Relaxed crystal structures

Ag2MgGeO4 (Pc), relaxed in HSE06:
{"group": "Pn", "cell": {"a": 7.085, "b": 5.679, "c": 5.559, "beta": 90.13}, "sites": [["Ag", "2a", 0.5, 0.8148, 0.995], ["Ag", "2a", 0.7446, 0.3126, 0.9981], ["Mg", "2a", 0.2467, 0.3164, -0.0019], ["Ge", "2a", -0.003, 0.8162, -0.0012], ["O", "2a", 0.9606, 0.7911, 0.3095], ["O", "2a", 0.2992, 0.29, 0.3425], ["O", "2a", 0.5322, 0.887, 0.4222], ["O", "2a", 0.6966, 0.3525, 0.422]]}

Li2CdGeS4 (Pmn21), relaxed in HSE06:
{"group": "Pmn2_1", "cell": {"a": 7.779, "b": 6.856, "c": 6.403}, "sites": [["Li", "4b", 0.2462, 0.1706, 0], ["Cd", "2a", 0, 0.3516, 0.4984], ["Ge", "2a", 0, 0.6742, 1.0009], ["S", "2a", 0, 0.3657, 0.8979], ["S", "2a", 0, 0.6927, 0.3469], ["S", "4b", 0.2289, 0.8317, 0.8801]]}

SrCu2GeSe4 (Ama2), relaxed in HSE06:
{"group": "Ama2", "cell": {"a": 10.838, "b": 10.83, "c": 6.588}, "sites": [["Sr", "4a", 0, 0, 0], ["Cu", "8c", 0.1288, 0.2156, 0.4073], ["Ge", "4b", 0.25, 0.3533, 0.9054], ["Se", "4b", 0.25, 0.0493, 0.2443], ["Se", "4b", 0.25, 0.3919, 0.2584], ["Se", "8c", 0.0782, 0.2484, 0.7633]]}

Ag2BeGeSe4 (I-4), relaxed in HSE06:
{"group": "I-4", "cell": {"a": 5.937, "c": 10.48}, "sites": [["Ag", "2a", 0, 0, 0], ["Ag", "2c", 0, 0.5, 0.25], ["Be", "2b", 0, 0, 0.5], ["Ge", "2d", 0, 0.5, 0.75], ["Se", "8g", 0.2002, 0.2419, 0.6184]]}

SrAg2GeSe4 (I222), relaxed in HSE06:
{"group": "I222", "cell": {"a": 7.092, "b": 7.391, "c": 7.95}, "sites": [["Ag", "4i", 0, 0, 0.3012], ["Sr", "2b", 0.5, 0, 0], ["Ge", "2d", 0, 0.5, 0], ["Se", "8k", 0.1918, 0.3133, 0.1699]]}

SrAg2GeSe4 (I-4), relaxed in HSE06:
{"group": "I-4", "cell": {"a": 6.111, "c": 12.614}, "sites": [["Ag", "2a", 0, 0, 0], ["Ag", "2c", 0, 0.5, 0.25], ["Sr", "2b", 0, 0, 0.5], ["Ge", "2d", 0, 0.5, 0.75], ["Se", "8g", 0.2477, 0.2979, 0.6434]]}

Ag2BeGeS4 (I-4), relaxed in HSE06:
{"group": "I-4", "cell": {"a": 5.672, "c": 9.874}, "sites": [["Ag", "2a", 0, 0, 0], ["Ag", "2c", 0, 0.5, 0.25], ["Be", "2b", 0, 0, 0.5], ["Ge", "2d", 0, 0.5, 0.75], ["S", "8g", 0.192, 0.2429, 0.6194]]}
